Relaxed structures: PdTi on amorphous ZrO2

The learned potential PET-MAD made the oxide and the electrode by melting and quenching. DFT then relaxed the atoms toward forces of 0.1 eV/Å.

A periodic stack of oxide and electrode (O84Pd38Ti37Zr42), relaxed in r2SCAN:
201
Lattice="10.5 0 0 0 10.5 0 0 0 25.8851" pbc="T T T"
Zr 0.888 6.047 0.24
O 2.978 7.301 0.211
Zr 9.094 9.334 0.731
Zr 9.776 2.41 0.852
O 7.724 7.679 0.923
O 3.176 0.326 0.974
Zr 6.55 1.148 0.956
O 0.233 4.267 1.037
O 4.965 2.741 1.125
O 0.028 7.746 1.106
O 10.485 0.404 1.286
O 7.744 2.894 1.417
O 4.929 8.491 1.611
O 4.588 5.58 1.762
O 7.45 9.997 1.807
O 2.36 2.651 1.905
Zr 6.456 4.502 1.872
O 1.823 5.999 2.17
O 2.26 8.749 2.33
Zr 1.686 0.161 2.398
Zr 6.721 8.158 2.639
Zr 3.578 7.186 2.662
O 5.657 1.016 2.898
O 7.269 6.023 2.949
O 10.158 2.594 2.982
Zr 1.116 4.11 3.065
Zr 0.533 7.604 3.145
Zr 4.104 2.502 3.153
O 8.887 8.059 3.336
O 5.715 3.775 3.633
O 10.276 5.644 3.578
O 0.404 9.631 3.773
O 2.716 1.019 3.951
O 5.145 7.362 4.003
O 2.944 3.998 4.084
O 8.399 0.782 4.152
O 2.228 7.239 4.419
Zr 8.592 6.122 4.508
O 7.04 9.133 4.604
Zr 6.373 0.604 4.74
Zr 9.205 9.562 4.93
Zr 9.444 2.447 4.995
O 8.152 4.187 4.957
O 0.687 3.569 5.149
O 4.802 2.027 5.217
O 4.726 9.853 5.24
O 10.136 7.559 5.429
Zr 6.063 3.717 5.702
Zr 3.173 0.459 5.863
O 10.311 0.724 5.907
Zr 5.516 8.047 5.921
O 7.344 1.997 6.024
Zr 2.553 4.01 6.141
O 7.309 6.825 6.064
O 4.458 4.659 6.236
Zr 1.543 7.588 6.29
O 3.699 7.734 6.754
O 1.91 9.635 6.767
O 2.595 2.106 6.99
O 1.815 5.67 7.039
Ti 0.109 0.27 7.751
Ti 8.102 7.155 7.798
Pd 5.37 0.025 7.867
Ti 7.653 1.689 7.868
Pd 8.291 9.726 8.036
Pd 7.508 4.5 8.113
Pd 9.889 2.825 8.226
Ti 3.372 8.704 8.381
Ti 3.218 1.599 8.749
Pd 9.95 5.432 8.772
Ti 1.882 5.957 9.002
Pd 0.168 8.175 8.953
Pd 6.143 8.197 9.035
Pd 5.626 2.568 9.056
Pd 3.412 3.996 9.917
Pd 1.48 0.227 10.06
Ti 5.854 4.984 10.052
Ti 6.37 0.126 10.191
Pd 9.141 1.02 10.203
Pd 4.006 6.818 10.214
Ti 8.493 3.673 10.348
Pd 7.891 6.447 10.342
Ti 0.821 3.338 10.401
Ti 8.891 8.988 10.549
Pd 4.051 9.673 10.716
Ti 1.791 8.194 11.117
Ti 10.368 6.094 11.207
Ti 3.959 1.881 11.438
Pd 6.676 2.249 11.601
Ti 6.162 7.89 11.62
Ti 2.353 5.294 11.936
Pd 1.214 1.827 12.355
Pd 4.942 4.36 12.443
Pd 10.491 9.799 12.457
Ti 8.964 1.967 12.796
Ti 7.73 4.8 12.801
Pd 8.818 7.412 12.793
Pd 3.687 7.627 12.829
Pd 7.625 10.071 12.828
Ti 10.468 4.191 13.122
Pd 2.652 10.184 13.096
Ti 5.123 10.335 13.136
Ti 3.122 2.668 13.929
Ti 1.086 6.995 13.914
Pd 6.1 7.148 13.998
Ti 6.178 2.461 14.086
Ti 3.933 5.619 14.457
Ti 9.533 9.096 14.682
Ti 0.525 1.404 15.005
Pd 1.597 4.47 14.951
Ti 8.649 6.347 15.131
Pd 8.349 0.898 15.221
Ti 8.764 3.514 15.163
Pd 6.345 4.837 15.223
Ti 3.951 8.57 15.314
Pd 1.431 9.236 15.512
Pd 5.708 0.36 15.595
Ti 6.962 8.769 15.558
Pd 3.074 0.835 15.692
Pd 4.062 3.517 16.118
Pd 2.374 6.42 16.571
Pd 6.639 2.572 16.78
Pd 10.212 5.312 16.784
Pd 10.112 2.505 17.116
Pd 9.901 10.136 17.203
Ti 4.829 6.236 17.298
Pd 8.391 7.628 17.357
Ti 0.488 7.816 17.424
Ti 7.439 4.989 17.562
Ti 1.933 3.878 17.674
Ti 7.692 0.523 17.834
Ti 4.52 0.45 17.853
Ti 1.599 0.699 17.911
Pd 5.865 8.746 17.861
Pd 3.108 8.78 17.895
O 6.329 3.531 18.79
O 2.687 2.527 18.966
O 4.357 5.438 19.054
O 0.5 7.35 19.415
O 1.535 4.768 19.504
O 8.013 5.284 19.471
O 7.627 1.33 19.591
O 4.783 1.012 19.688
Zr 10.084 5.488 19.697
O 1.085 0.615 19.844
Zr 4.655 3.221 19.946
Zr 6.173 6.492 19.912
Zr 2.758 6.641 19.867
O 9.904 3.33 20.116
Zr 0.046 9.317 20.093
Zr 7.829 3.247 20.306
Zr 3.094 10.409 20.54
Zr 6.512 10.304 20.555
Zr 1.352 2.794 20.681
O 8.704 9.762 20.691
O 6.556 8.294 20.844
O 4.442 6.999 21.034
O 2.156 8.708 20.999
O 6.099 4.636 21.072
O 3.202 3.706 21.312
O 9.67 5.712 21.632
O 5.664 2.297 21.681
O 2.177 6.155 21.801
O 4.791 10.008 21.898
O 2.214 1.179 21.952
O 10.373 8.388 22.074
O 8.236 3.147 22.322
O 0.885 3.58 22.621
Zr 5.21 7.865 22.671
Zr 8.639 9.163 22.734
O 7.153 0.194 22.762
Zr 1.617 7.814 22.956
O 9.848 0.483 23.143
Zr 6.015 4.035 23.053
Zr 2.622 4.59 23.133
O 7.242 7.727 23.119
Zr 5.101 1.068 23.419
Zr 9.579 4.757 23.372
O 4.614 5.57 23.44
O 7.545 5.209 23.575
O 3.493 8.397 23.587
Zr 1.313 0.673 23.771
Zr 8.361 1.706 23.812
O 4.079 2.945 23.844
O 1.253 6.057 24.05
O 6.482 2.367 24.33
O 3.357 0.571 24.4
O 1.271 9.323 24.372
O 8.849 8.764 24.749
O 9.414 3.138 24.758
O 5.445 7.649 24.915
O 9.484 5.991 25.049
Zr 7.588 6.861 24.97
O 1.234 1.967 25.305
O 5.58 0.066 25.355
O 2.823 4.534 25.39
Zr 4.407 5.936 25.615
Zr 3.901 9.214 25.685
O 8.42 0.88 25.762
Zr 3.156 2.348 25.837
O 6.389 5.292 25.864

A periodic stack of oxide and electrode (O84Pd38Ti37Zr42), relaxed in r2SCAN:
201
Lattice="10.5 0 0 0 10.5 0 0 0 26.5346" pbc="T T T"
O 8.222 10.036 0
Zr 6.93 5.861 0.195
Zr 1.984 3.291 0.413
O 3.083 1.526 0.458
Zr 9.409 3.657 0.716
Zr 7.291 1.189 0.785
O 0.567 4.982 0.929
O 3.128 6.911 1.125
O 0.304 7.593 1.228
Zr 9.277 9.046 1.375
O 0.353 2.405 1.523
O 8.57 5.414 1.576
Zr 2.24 8.877 1.772
O 7.965 2.95 1.949
O 3.394 3.681 1.922
O 5.919 5.282 1.949
O 0.544 9.991 2.053
O 8.565 0.395 2.323
O 5.937 1.473 2.334
Zr 3.941 1.627 2.539
Zr 3.764 5.642 2.481
O 3.735 10.072 2.547
Zr 10.392 6.098 2.67
O 8.418 7.855 2.657
Zr 0.073 1.144 3.232
Zr 7.392 4.52 3.269
O 1.836 5.656 3.304
O 2.036 1.587 3.466
O 2.438 8.257 3.657
O 6.265 9.701 3.725
O 4.626 6.806 3.842
O 9.367 4.796 3.919
Zr 7.328 1.016 4.036
O 6.627 3.09 4.445
O 10.431 7.127 4.404
Zr 4.383 8.938 4.366
O 9.173 1.976 4.475
Zr 7.58 8.256 4.498
O 4.303 1.825 4.57
O 7.209 6.024 4.787
O 8.685 9.883 4.801
O 0.638 0.258 5.144
Zr 1.905 6.79 5.104
Zr 2.441 1.295 5.516
O 3.328 5.17 5.626
O 5.909 8.186 5.633
O 1.125 2.921 5.758
Zr 9.267 5.787 5.769
O 3.518 10.083 5.833
Zr 5.177 6.279 5.935
O 3.547 7.65 5.994
O 6.764 0.984 6.071
Zr 5.495 2.579 6.182
O 8.741 7.734 6.277
O 0.717 5.607 6.425
Zr 10.055 9.423 6.359
Zr 9.815 2.395 6.509
O 1.224 8.288 6.507
O 8.763 4.044 6.587
O 5.829 4.508 6.797
O 3.509 2.512 6.951
Zr 2.135 4.245 7.015
O 9.167 0.596 7.211
Ti 2.873 8.919 7.324
Ti 7.413 0.422 7.876
Pd 7.321 8.475 8.067
Pd 4.868 9.983 8.521
Pd 1.592 0.398 8.61
Pd 4.933 7.178 8.559
Ti 5.834 4.634 8.683
Ti 3.504 2.209 8.949
Pd 6.021 2.172 9.045
Pd 0.784 2.88 9.031
Pd 8.553 3.637 9.026
Pd 3.405 5.076 9.136
Pd 0.897 8.299 9.212
Pd 7.646 6.128 9.749
Ti 10.251 5.627 9.866
Ti 6.155 8.521 10.336
Pd 8.195 1.097 10.419
Pd 8.792 8.531 10.368
Pd 3.207 7.355 10.592
Ti 2.961 9.866 10.554
Ti 0.011 10.334 10.68
Pd 5.39 0.454 10.979
Ti 2.053 4.235 10.96
Ti 9.845 3.047 11.129
Pd 4.529 3.225 11.177
Ti 7.008 3.792 11.21
Pd 1.813 1.709 11.463
Pd 5.479 6.017 11.52
Ti 0.877 7.444 11.669
Ti 8.807 6.287 12.152
Ti 7.351 10.446 12.484
Ti 4.335 8.697 12.638
Pd 6.954 7.999 12.848
Ti 3.986 1.025 12.92
Ti 3.08 6.063 12.898
Pd 9.586 8.975 12.889
Pd 9.998 1.195 12.959
Ti 0.558 4.827 12.964
Ti 1.693 9.876 13.145
Pd 8.439 3.431 13.309
Pd 3.029 3.491 13.426
Pd 5.744 4.156 13.659
Pd 6.681 1.478 14.223
Ti 5.455 6.641 14.434
Ti 0.282 7.083 14.444
Pd 8.066 6.011 14.612
Pd 2.764 7.933 14.669
Ti 1.345 2.099 14.806
Ti 5.03 9.84 14.968
Ti 7.905 8.954 15.093
Pd 0.094 9.763 15.245
Ti 9.809 4.176 15.282
Ti 9.08 1.291 15.424
Ti 4.525 2.311 15.363
Ti 2.158 4.964 15.419
Pd 2.716 0.046 15.719
Pd 7.232 3.558 16.044
Pd 4.63 4.804 16.284
Pd 9.401 7.661 16.634
Ti 6.849 0.82 16.799
Ti 3.829 7.305 16.839
Ti 6.787 6.201 16.912
Pd 6.211 8.652 17.054
Pd 0.624 3.495 17.241
Pd 1.214 6.358 17.289
Pd 0.537 0.912 17.391
Pd 3.046 2.398 17.515
Pd 9.024 5.232 17.469
Ti 1.265 8.909 17.453
Ti 4.439 0.311 17.631
Ti 8.936 9.901 17.76
Ti 5.609 3.099 17.956
Ti 8.817 2.482 18.124
Ti 2.546 4.603 18.574
Pd 5.242 6.634 18.814
O 1.83 8.75 19.343
O 4.592 9.967 19.31
O 8.543 9.309 19.541
O 5.795 3.67 19.709
O 8.745 3.115 19.938
Zr 9.774 5.02 19.904
Zr 6.512 9.372 20.013
O 1.206 4.707 20.067
O 3.571 5.121 20.136
Zr 10.463 9.106 20.293
Zr 2.091 6.679 20.532
O 10.365 6.997 20.55
Zr 3.181 9.803 20.736
Zr 4.023 3.197 20.967
O 3.805 7.673 21.117
O 2.807 1.302 21.158
Zr 7.122 3.414 21.226
O 6.674 7.782 21.333
O 7.347 0.218 21.374
O 0.072 0.526 21.351
O 5.501 1.958 21.505
O 8.261 5.2 21.493
O 1.56 8.901 21.755
O 4.921 9.771 21.835
O 5.546 4.313 22.338
O 9.467 8.749 22.361
O 1.77 6.17 22.482
Zr 8.324 7.018 22.46
Zr 8.96 0.239 22.603
Zr 1.385 1.678 22.633
O 0.268 3.515 22.832
O 2.923 3.454 22.775
Zr 4.981 7.792 22.796
O 7.87 2.353 22.902
Zr 5.934 0.639 22.983
Zr 1.012 7.931 23.497
O 9.915 6.382 23.74
Zr 1.633 4.69 23.831
O 10.153 1.263 23.877
O 6.959 7.436 23.854
O 2.991 8.27 23.904
O 2.428 0.79 24.048
O 4.399 6.163 24.027
O 7.532 10.278 23.993
Zr 9.258 3.065 24.247
Zr 4.826 4.012 24.205
O 4.998 1.881 24.341
O 5.127 9.443 24.268
O 1.643 6.353 25.159
O 0.088 8.475 25.174
O 0.511 3.462 25.419
O 3.067 4.105 25.375
Zr 3.809 0.351 25.454
Zr 6.834 8.966 25.458
O 6.106 4.455 25.614
O 8.784 4.895 25.606
Zr 3.537 7.268 25.599
Zr 10.137 6.603 25.87
O 8.446 2.281 25.978
O 5.588 7.383 26.285
O 5.766 0.14 26.408
O 8.28 7.516 26.387
O 3.072 9.174 26.413

A periodic stack of oxide and electrode (O84Pd38Ti37Zr42), relaxed in r2SCAN:
201
Lattice="10.5 0 0 0 10.5 0 0 0 25.8433" pbc="T T T"
O 5.403 2.546 0.006
O 2.879 2.238 0.071
Zr 7.523 9.546 0.074
Zr 3.834 4.2 0.192
O 5.597 5.398 0.218
Zr 7.507 2.241 0.328
O 9.415 3.342 0.285
O 1.574 8.32 0.441
O 0.805 0.871 0.758
O 8.63 0.659 0.943
O 9.493 8.872 0.859
O 2.805 5.797 1.011
O 7.907 6.121 1.189
O 6.129 0.458 1.26
O 3.424 10.422 1.39
O 1.185 3.438 1.677
O 0.135 5.94 1.665
Zr 5.877 6.783 1.695
O 4.404 8.154 1.825
O 7.042 8.519 1.897
O 7.352 3.224 2.103
Zr 2.444 1.767 2.16
O 3.857 3.656 2.263
Zr 9.576 3.976 2.288
Zr 2.295 8.72 2.317
Zr 9.136 7.303 2.417
Zr 9.922 0.1 2.471
Zr 2.078 5.063 2.839
Zr 5.255 9.758 2.78
O 1.58 0.12 3.033
O 9.898 2.102 3.138
O 0.16 8.646 3.144
O 4.394 1.193 3.322
Zr 5.667 2.79 3.26
O 8.665 5.405 3.4
O 2.178 7.032 3.427
O 5.949 6.402 3.575
O 0.377 4.452 4.046
O 3.589 9.284 3.969
O 8.799 10.241 4.12
O 2.205 2.401 4.193
O 8.669 7.551 4.54
O 6.242 9.299 4.539
O 6.882 1.844 4.633
O 2.892 5.107 4.74
O 5.368 3.891 4.837
Zr 2.704 0.324 4.98
Zr 0.2 2.484 5.079
O 0.674 0.553 5.319
Zr 9.435 5.554 5.276
Zr 6.565 7.356 5.258
Zr 10.19 9.081 5.391
Zr 2.635 6.988 5.529
Zr 7.381 0.101 5.689
O 8.975 3.486 5.66
O 0.421 6.933 5.838
O 1.936 9.026 5.932
Zr 3.375 3.593 5.982
O 4.632 7.125 6.042
O 3.882 1.55 6.1
O 7.438 5.548 6.142
Zr 6.908 3.397 6.187
O 1.383 3.216 6.575
O 9.148 0.041 6.655
O 6.639 1.514 7.17
O 5.066 3.598 7.314
Ti 0.053 7.14 7.769
Ti 4.502 1.63 7.907
Ti 4.592 7.299 7.944
Pd 7.192 8.485 7.863
Ti 2.036 9.035 7.862
Ti 8.019 6.027 7.993
Ti 1.601 3.345 8.447
Pd 2.354 5.876 8.429
Ti 9.561 9.797 8.369
Pd 4.579 9.729 8.613
Pd 1.665 0.773 8.92
Ti 7.446 1.178 8.881
Ti 4.49 4.471 8.908
Pd 7.362 3.727 9.152
Pd 10.134 4.967 9.204
Pd 9.747 2.177 9.407
Pd 6.215 6.291 9.795
Pd 8.809 7.612 10.094
Pd 3.15 7.901 10.119
Pd 3.592 2.308 10.205
Pd 0.663 9.075 10.286
Ti 6.258 8.766 10.36
Pd 5.834 0.737 10.658
Ti 0.887 6.579 10.754
Ti 3.273 10.302 10.857
Pd 8.678 10.453 10.95
Ti 8.251 5.073 11.104
Pd 5.574 4.043 11.222
Ti 2.328 4.221 11.239
Ti 0.545 0.979 11.294
Pd 10.46 3.607 11.706
Ti 4.228 6.459 11.69
Pd 7.685 2.445 11.985
Pd 7.165 7.387 12.335
Pd 4.851 9.151 12.605
Pd 2.598 1.721 12.737
Pd 1.986 8.677 12.677
Ti 5.196 1.968 12.762
Ti 9.871 8.943 12.844
Pd 9.647 6.283 12.853
Ti 7.164 10.138 13.069
Pd 3.789 4.243 13.241
Ti 9.45 1.302 13.495
Ti 6.319 5.269 13.515
Ti 1.625 6.279 13.571
Ti 8.934 3.989 13.755
Ti 1.165 3.296 14.117
Pd 4.098 6.94 14.184
Ti 1.083 0.269 14.466
Pd 6.513 8.009 14.896
Pd 3.152 9.455 14.936
Ti 7.218 1.943 15.01
Ti 3.629 1.697 15.149
Pd 0.638 8.155 15.248
Pd 5.616 10.478 15.213
Pd 5.328 3.537 15.407
Ti 8.744 7.157 15.356
Ti 8.842 10.016 15.353
Pd 2.819 4.896 15.621
Pd 0.074 5.204 15.61
Pd 7.78 4.791 15.729
Ti 9.759 2.52 16.035
Ti 5.343 6.063 16.483
Pd 1.837 2.464 16.603
Ti 2.296 6.922 16.859
Pd 4.478 8.418 16.969
Pd 0.163 0.387 17.127
Ti 2.627 10.364 17.288
Pd 7.968 1.144 17.401
Ti 5.268 1.269 17.505
Pd 9.407 8.623 17.549
Ti 6.901 8.923 17.456
Ti 3.986 3.801 17.625
Ti 6.86 3.638 17.703
Pd 7.792 6.516 17.765
O 1.761 6.399 18.633
O 2.485 9.925 19.144
O 6.623 9.273 19.307
O 5.061 1.048 19.413
O 3.877 4.187 19.47
O 7.097 3.732 19.57
Zr 4.517 9.537 19.589
O 10.309 8.373 19.71
Zr 3.491 6.202 19.822
Zr 0.582 10.24 19.913
O 9.778 4.643 20.179
Zr 0.394 6.455 20.171
Zr 5.266 2.864 20.279
Zr 8.222 8.419 20.272
O 4.735 7.675 20.421
O 7.058 6.498 20.518
O 1.283 1.611 20.649
Zr 7.942 4.806 21.112
O 2.063 7.363 21.068
O 9.145 10.268 21.149
Zr 0.374 3.219 21.233
O 1.567 4.881 21.233
O 9.393 6.96 21.6
O 4.019 10.148 21.629
O 3.875 2.639 21.817
O 4.17 5.58 21.75
O 1.42 9.888 21.775
O 6.303 3.858 21.915
O 6.612 1.155 22.095
O 9.1 2.801 22.079
Zr 5.711 6.83 22.099
O 7.07 8.644 22.221
Zr 2.599 1.028 22.404
Zr 8.619 0.891 22.762
Zr 2.408 8.343 22.813
Zr 2.751 4.607 22.945
O 1.488 2.83 23.045
Zr 5.587 9.935 23.004
O 7.412 5.953 23.075
O 4.491 8.109 23.104
Zr 5.776 2.695 23.479
Zr 8.94 7.629 23.485
O 4.41 1.089 23.729
O 2.395 6.471 23.792
O 0.506 8.099 23.927
O 4.361 4.106 24.042
O 8.946 9.616 24.132
O 2.255 10.193 24.129
O 10.283 1.221 24.182
O 7.188 0.943 24.476
O 7.333 3.587 24.535
O 9.65 6.052 24.708
O 1.772 4.427 24.979
O 7.45 7.646 24.964
O 5.537 9.552 25.011
Zr 0.38 9.866 25.112
Zr 7.627 5.504 25.15
Zr 0.75 2.629 25.371
Zr 1.112 6.456 25.48
Zr 4.481 0.674 25.746

A periodic stack of oxide and electrode (O84Pd38Ti37Zr42), relaxed in r2SCAN:
201
Lattice="10.5 0 0 0 10.5 0 0 0 25.5618" pbc="T T T"
O 6.135 3.844 0.122
Zr 7.737 5.288 0.126
Zr 7.166 8.751 0.176
O 8.722 3.141 0.283
O 8.102 0.029 0.353
Zr 6.976 1.918 0.424
Zr 4.275 6.006 0.414
O 2.272 6.09 0.567
O 10.476 1.368 1.122
O 0.66 3.837 1.288
O 8.279 7.372 1.277
O 3.902 7.977 1.319
O 2.648 0.123 1.383
O 0.082 9.186 1.491
O 3.561 4.209 1.722
O 5.421 1.516 1.771
O 0.273 6.578 1.874
O 8.117 4.723 2.124
O 5.513 6.167 2.138
O 6.162 9.14 2.064
O 7.827 1.857 2.389
Zr 9.476 3.051 2.355
Zr 1.728 5.189 2.429
Zr 1.065 0.288 2.576
Zr 4.088 2.579 2.845
Zr 9.528 7.912 2.855
Zr 6.818 0.255 3.205
Zr 4.743 7.944 3.188
Zr 6.77 5.294 3.5
O 8.617 9.739 3.469
O 2.413 1.629 3.58
O 2.901 6.664 3.708
O 10.298 1.621 3.779
O 0.071 4.262 3.754
O 5.338 3.816 4.011
O 8.085 6.813 4.127
O 2.633 4.096 4.216
O 0.625 9.46 4.192
O 5.238 1.238 4.382
O 0.151 6.894 4.491
O 3.438 9.128 4.505
O 6.037 9.217 4.559
O 5.502 6.589 4.734
O 7.861 4.057 4.836
Zr 1.195 2.775 4.988
O 7.774 1.166 5.107
Zr 1.811 7.916 5.106
Zr 9.5 0.099 5.24
Zr 3.892 5.204 5.36
Zr 9.491 5.394 5.357
Zr 6.448 2.678 5.613
Zr 4.683 10.198 5.795
Zr 7.064 7.794 5.857
O 8.569 9.036 6.124
O 0.673 1.061 6.179
O 10.42 3.821 6.285
O 3.124 6.825 6.366
O 5.388 4.337 6.507
O 7.903 6.103 6.652
O 5.413 1.281 6.911
O 5.519 8.659 6.955
Pd 2.783 3.418 7.617
Pd 0.213 6.783 7.576
Ti 1.473 1.025 7.905
Ti 0.538 4.255 8.031
Ti 2.668 6.576 8.191
Ti 5.09 4.52 8.373
Pd 8.981 8.683 8.396
Ti 8.307 5.767 8.453
Pd 1.297 9.057 8.481
Pd 7.757 0.585 8.586
Ti 5.272 1.434 8.781
Pd 9.8 2.208 8.846
Ti 5.241 8.31 8.78
Pd 7.38 3.386 8.894
Pd 3.599 10.068 9.33
Pd 2.792 2.069 10.131
Pd 7.284 7.334 10.12
Ti 9.901 10.427 10.063
Pd 2.271 4.81 10.192
Pd 4.779 6.216 10.175
Ti 10.339 7.42 10.173
Pd 9.715 4.794 10.362
Pd 6.17 9.973 10.512
Pd 5.136 3.34 10.605
Pd 2.446 7.691 10.676
Ti 7.657 1.602 11.019
Ti 0.528 2.629 10.976
Ti 7.063 4.834 11.296
Ti 1.977 10.209 11.408
Ti 4.6 1.102 11.832
Ti 4.544 8.69 11.98
Ti 8.134 8.964 12.017
Ti 1.203 5.868 12.266
Pd 9.008 6.401 12.411
Pd 0.289 8.596 12.405
Pd 8.819 3.251 12.482
Ti 3.449 3.776 12.608
Pd 6.37 6.866 12.74
Ti 9.854 0.685 12.832
Pd 3.692 6.253 12.758
Pd 2.002 1.755 12.98
Pd 6.182 2.962 13.133
Pd 6.533 10.497 13.34
Pd 0.518 3.978 13.65
Ti 3.528 10.441 14.114
Ti 2.31 7.722 14.393
Pd 9.11 9.165 14.523
Ti 5.346 5.197 14.578
Ti 10.24 6.65 14.605
Pd 4.943 8.3 14.578
Ti 8.264 4.754 14.748
Pd 1.117 10.255 14.722
Pd 3.996 2.498 14.873
Pd 9.32 2.177 15.013
Pd 2.625 5.016 15.082
Ti 7.308 7.436 15.134
Ti 1.381 2.334 15.478
Ti 6.515 2.854 15.682
Pd 5.32 0.216 15.894
Ti 7.816 0.379 15.893
Pd 0.034 4.649 16.342
Pd 0.432 8.124 16.482
Pd 3.118 9.107 16.558
Pd 4.467 6.641 16.742
Ti 6.716 5.32 16.94
Ti 10.37 0.037 17.08
Pd 8.286 8.651 17.245
Ti 1.998 6.373 17.3
Ti 3.24 1.084 17.392
Ti 4.441 3.928 17.378
Ti 9.225 6.356 17.608
Ti 8.987 2.616 17.651
Pd 2.094 3.522 17.664
Ti 5.738 8.801 17.664
Ti 6.11 1.549 18.012
O 7.551 5.532 18.742
O 0.214 10.113 18.995
O 7.667 2.165 19.142
O 6.1 10.415 19.098
O 10.154 3.232 19.168
O 1.893 6.709 19.223
O 2.933 0.829 19.253
Zr 8.283 0.1 19.445
O 4.829 4.41 19.364
O 5.445 7.961 19.474
Zr 0.76 1.528 19.625
O 9.78 6.523 19.553
Zr 0.699 4.88 19.73
Zr 4.071 6.265 19.819
Zr 6.813 3.878 19.946
Zr 0.514 8.298 19.888
Zr 7.505 7.14 20.068
Zr 3.655 2.723 20.226
Zr 4.274 9.817 20.2
O 8.756 8.828 20.44
O 2.65 4.677 20.542
O 2.482 8.916 20.639
O 9.579 1.114 20.8
O 5.94 6.06 21.108
O 8.511 4.056 21.163
O 1.843 2.085 21.303
O 4.378 0.948 21.456
O 6.373 2.887 21.68
O 7.326 0.145 21.752
O 0.522 5.154 21.777
O 3.497 6.758 21.873
O 0.351 8.551 21.954
O 4.981 8.907 21.969
O 8.251 6.969 22.054
Zr 8.384 1.99 22.243
O 3.868 3.459 22.26
Zr 2.458 5.048 22.629
Zr 8.766 9.092 22.561
Zr 9.145 5.199 22.676
Zr 2.352 8.365 22.774
Zr 5.605 0.12 23.11
Zr 5.485 7.112 23.062
Zr 2.718 1.751 23.161
O 9.633 3.182 23.337
O 9.34 0.333 23.441
Zr 5.591 3.541 23.507
O 3.23 10.204 23.484
O 7.295 4.846 23.63
O 6.901 8.786 23.58
O 1.518 6.641 23.656
O 7 1.774 23.896
O 1.91 3.606 24.006
O 4.434 5.284 23.956
O 4.524 1.858 24.12
O 3.949 7.781 24.264
O 1.117 1.207 24.392
O 9.374 8.444 24.572
O 9.621 5.61 24.785
O 1.473 8.926 24.819
Zr 0.259 2.953 25.027
O 6.264 6.787 25.146
O 5.435 10.06 25.152
Zr 10.24 10.274 25.212
Zr 0.503 7.113 25.413
Zr 3.508 9.502 25.555
